Relaxed surfaces of Sc5Al2O2 (Imma)

Miller indices refer to the conventional cell with roughly a = 6.2 Å, b = 17.1 Å, c = 6.2 Å. A slab's termination, or an adsorbate's site, needn't be the most stable one. Unless it was free, the lattice is the bulk crystal's, which may come from another functional.

A (010) slab (8 Al, 8 O and 20 Sc atoms), relaxed in r2SCAN with the first 18 atoms held:
36
Lattice="6.1827 0 0 0 6.2046 0 0 0 30.0524" pbc="T T F"
O 0 0 11.739
Sc 1.546 1.551 11.665
Sc 4.637 1.551 11.665
O 3.091 3.102 11.739
Sc 1.546 4.653 11.812
Sc 4.637 4.653 11.812
Al 0 3.182 13.831
Al 3.091 6.124 13.831
Sc 0 0.252 14.025
Sc 3.091 2.85 14.025
O 3.091 3.286 16.027
Sc 1.546 4.653 16.027
Sc 4.637 4.653 16.027
O 0 6.021 16.027
Sc 0 0.252 18.03
Sc 3.091 2.85 18.03
Al 0 3.182 18.224
Al 3.091 6.124 18.224
O 0 0.306 7.51
O 3.091 2.797 7.51
Sc 1.546 1.551 7.648
Sc 4.637 1.551 7.648
Sc 3.091 3.403 9.448
Sc 0 5.904 9.448
Al 3.091 0.079 9.664
Al 0 3.024 9.664
O 0 0.015 20.294
O 3.091 3.087 20.294
Sc 1.546 4.653 20.294
Sc 4.637 4.653 20.294
Sc 1.546 1.551 20.374
Sc 4.637 1.551 20.374
Al 0 3.12 22.336
Al 3.091 6.186 22.336
Sc 3.091 3.117 22.554
Sc 0 6.19 22.554

A (011) slab (16 Al, 16 O and 40 Sc atoms), relaxed in r2SCAN:
72
Lattice="9.6308 0 0 -3.9691 11.7111 0 0 0 26.5694" pbc="T T F"
O 7.45 2.525 7.75
Sc 5.609 1.906 7.931
Sc 3.606 7.748 8.108
Al 4.815 4.951 8.366
Al 2.866 10.707 8.357
Sc 8.587 1.266 8.831
Sc 7.584 4.213 8.834
Sc 5.628 10.13 8.848
Sc 6.653 7.09 8.851
O 3.887 1.322 8.985
O 1.893 7.165 9.021
Sc 1.963 0.672 9.478
Sc -0.038 6.507 9.473
Al 0.906 3.568 9.698
Al -1.107 9.42 9.653
Sc 3.84 2.943 10.302
Sc 0.867 11.709 10.285
O 0.006 0.002 10.398
Sc 2.802 5.839 10.375
O -1.978 5.858 10.4
Sc 1.803 8.776 10.362
Al 4.824 8.165 10.897
Al 6.783 2.298 11.037
Sc 5.704 5.197 11.364
Sc 3.715 11.054 11.362
O 1.774 10.405 11.64
O 3.769 4.531 11.658
Sc 0.053 1.672 11.785
Sc -0.923 4.554 11.786
Sc -1.917 7.52 11.796
Sc -2.908 10.438 11.796
Al 2.836 0.969 12.492
Al 0.846 6.808 12.509
Sc 0.14 9.869 12.724
Sc 2.166 3.973 12.779
O 0.011 3.263 13.295
O -1.981 9.126 13.274
Sc 7.52 2.519 13.845
Sc 5.494 8.415 13.791
Al 6.815 5.58 14.061
Al 4.824 11.419 14.077
Sc 0.938 1.951 14.773
Sc -0.054 4.868 14.773
Sc -1.047 7.835 14.783
Sc -2.023 10.716 14.785
O 5.886 1.983 14.93
O 3.891 7.858 14.911
Sc 3.945 1.335 15.208
Sc 1.956 7.192 15.205
Al 0.877 10.091 15.533
Al 2.836 4.224 15.673
O 1.993 0.675 16.172
Sc 5.857 3.612 16.207
O 0.008 6.53 16.169
Sc 4.858 6.549 16.194
Sc 6.793 0.68 16.284
Sc 3.821 9.446 16.267
Al -0.864 2.969 16.916
Al -2.876 8.82 16.872
Sc 0.036 0.005 17.091
Sc -1.933 5.882 17.097
O 5.768 5.223 17.549
O 3.773 11.067 17.585
Sc 2.033 2.258 17.721
Sc 1.007 5.298 17.719
Sc 0.076 8.175 17.735
Sc -0.927 11.122 17.738
Al 4.795 1.682 18.213
Al 2.846 7.438 18.203
Sc 4.054 4.641 18.461
Sc 2.051 10.483 18.638
O 0.211 9.863 18.82

A (101) slab (12 Al, 12 O and 30 Sc atoms), relaxed in r2SCAN with the first 26 atoms held:
54
Lattice="8.7592 0 0 -4.3796 8.5774 0 0 0 28.0387" pbc="T T F"
Sc 4.232 2.286 11.83
Sc 4.232 6.291 11.83
O -0.099 4.289 11.877
O 0.031 0 12.007
O 4.411 0 12.007
Sc 6.6 0.073 12.007
Sc -2.159 4.289 12.007
Sc -2.159 8.504 12.007
O 4.541 4.289 12.137
Sc 0.209 2.286 12.185
Sc 0.209 6.291 12.185
Al 6.551 2.092 14.141
Al -2.208 6.485 14.141
Sc 4.418 0.073 14.197
Sc 4.418 4.289 14.197
Sc -4.341 8.504 14.197
Al 2.285 2.092 14.254
Al 2.285 6.485 14.254
Sc -0.132 2.286 16.209
Sc -0.132 6.291 16.209
O 4.296 4.289 16.257
O 0.046 0 16.387
O 4.426 0 16.387
Sc 2.236 0.073 16.387
Sc 2.236 4.289 16.387
Sc 2.236 8.504 16.387
O 4.141 4.253 7.424
O 4.418 0.168 7.641
Sc -0.115 6.544 7.595
Sc 2.113 0.167 7.673
Sc 2.14 4.234 7.7
O 0.173 4.602 7.731
O 4.438 8.246 7.721
Sc 2.344 8.502 7.713
Sc 4.523 2.349 7.94
Sc 4.633 6.119 7.977
Sc -0.106 4.175 9.692
Sc 0.034 0.085 9.848
Al 2.164 2.094 9.789
Al 2.139 6.495 9.756
Al 6.596 2.058 9.898
Al -2.06 6.521 9.907
Sc 0.055 8.549 9.852
Sc 4.534 2.185 16.406
Sc 4.534 6.393 16.407
O 0.179 4.289 16.655
Al 2.276 2.148 18.407
Al 6.611 2.123 18.401
Al 2.275 6.429 18.407
Al -2.147 6.454 18.401
Sc 0.053 0.094 18.57
Sc 4.47 4.288 18.554
Sc 0.054 8.483 18.57
Sc -0.019 4.289 18.667

A (121) slab (12 Al, 12 O and 30 Sc atoms), relaxed in r2SCAN with the first 23 atoms held:
54
Lattice="8.7592 0 0 -0.0155 9.6308 0 0 0 26.635" pbc="T T F"
Sc 6.569 7.574 11.317
Sc 4.387 2.824 11.351
O 0 7.639 11.351
O 4.38 7.639 11.351
Sc 2.19 7.705 11.384
Sc 8.596 0.125 12.232
Al 6.52 4.806 12.299
Al 2.254 4.754 12.4
Sc 4.558 9.595 12.549
O 4.265 1.887 13.185
Sc 2.205 1.828 13.301
Sc 4.387 6.578 13.267
Sc 0.008 6.709 13.334
O 0.146 1.769 13.416
Sc 8.596 3.692 14.053
Al 2.141 8.533 14.202
Al 6.634 8.481 14.303
Sc 4.573 3.531 14.37
Sc 2.205 5.582 15.218
Sc 0.023 0.832 15.251
O 0.015 5.648 15.251
O 4.395 5.648 15.251
Sc 6.585 5.713 15.284
Sc -0.002 5.286 7.599
Al 2.18 6.694 8.611
Al 6.564 6.672 8.589
Sc 6.486 3.75 9.244
O 8.745 3.892 9.249
Sc 2.254 3.742 9.267
Sc -0.005 8.603 9.322
Sc 4.367 8.744 9.441
O 4.363 3.838 9.527
Sc 4.353 5.764 10.257
Al 2.173 0.87 10.445
Al 6.556 0.873 10.35
Sc 0.036 5.681 10.477
Sc 0.01 2.751 11.1
Al 2.102 2.848 16.131
Al 6.661 2.73 16.262
Sc 4.218 7.757 16.331
Sc 0.152 7.598 16.415
O 8.676 9.539 17.109
Sc 8.739 4.638 17.23
Sc 4.461 4.726 17.246
Sc 6.592 9.482 17.331
O 4.612 9.411 17.36
Sc 4.112 1.652 17.729
Al 2.214 6.301 18.011
Al 6.613 6.489 18.042
Sc 0.316 1.635 18.166
O 4.388 3.373 18.93
O 0.045 3.453 19.04
Sc 6.575 3.476 19.061
Sc 2.263 3.733 19.147

A (010) slab (16 Al, 16 O and 40 Sc atoms), relaxed in r2SCAN:
72
Lattice="6.1827 0 0 0 12.4092 0 0 0 32.0548" pbc="T T F"
O 0 0.332 7.527
O 3.091 2.77 7.527
Sc 1.546 1.551 7.798
Sc 4.637 1.551 7.798
Sc 3.091 3.596 9.377
Sc 0 11.915 9.377
Al 0 3.255 9.607
Sc 0 6.268 9.555
Sc 3.091 9.244 9.555
Al 3.091 12.257 9.607
Al 3.091 6.356 9.787
Al 0 9.156 9.787
Sc 1.546 1.551 11.491
Sc 4.637 1.551 11.491
O 3.091 3.112 11.699
O 0 12.399 11.699
Sc 1.532 4.666 11.812
Sc 4.651 4.666 11.812
O 0 6.225 11.807
Sc 1.546 7.756 11.813
Sc 4.637 7.756 11.813
O 3.091 9.286 11.807
Sc 1.559 10.845 11.812
Sc 4.623 10.845 11.812
Al 0 3.174 13.782
Al 3.091 12.338 13.782
Al 3.091 6.107 13.897
Al 0 9.405 13.897
Sc 0 0.317 13.986
Sc 3.091 2.786 13.986
Sc 0 6.404 14.064
Sc 3.091 9.107 14.064
O 3.091 3.183 16.027
Sc 1.545 4.536 16.027
Sc 4.638 4.536 16.027
O 0 5.917 16.027
O 3.091 9.594 16.027
Sc 1.547 10.975 16.027
Sc 4.636 10.975 16.027
O 0 12.328 16.027
Sc 0 6.404 17.991
Sc 3.091 9.107 17.991
Sc 0 0.317 18.069
Sc 3.091 2.786 18.069
Al 3.091 6.107 18.158
Al 0 9.405 18.158
Al 0 3.174 18.272
Al 3.091 12.338 18.272
Sc 1.532 4.666 20.242
Sc 4.651 4.666 20.242
O 0 6.225 20.248
Sc 1.546 7.756 20.242
Sc 4.637 7.756 20.242
O 3.091 9.286 20.248
Sc 1.559 10.845 20.242
Sc 4.623 10.845 20.242
O 3.091 3.112 20.356
O 0 12.399 20.356
Sc 1.546 1.551 20.564
Sc 4.637 1.551 20.564
Al 3.091 6.356 22.268
Al 0 9.156 22.268
Al 0 3.255 22.448
Al 3.091 12.257 22.448
Sc 0 6.268 22.5
Sc 3.091 9.244 22.5
Sc 3.091 3.596 22.678
Sc 0 11.915 22.678
Sc 1.546 1.551 24.256
Sc 4.637 1.551 24.256
O 0 0.332 24.528
O 3.091 2.77 24.528
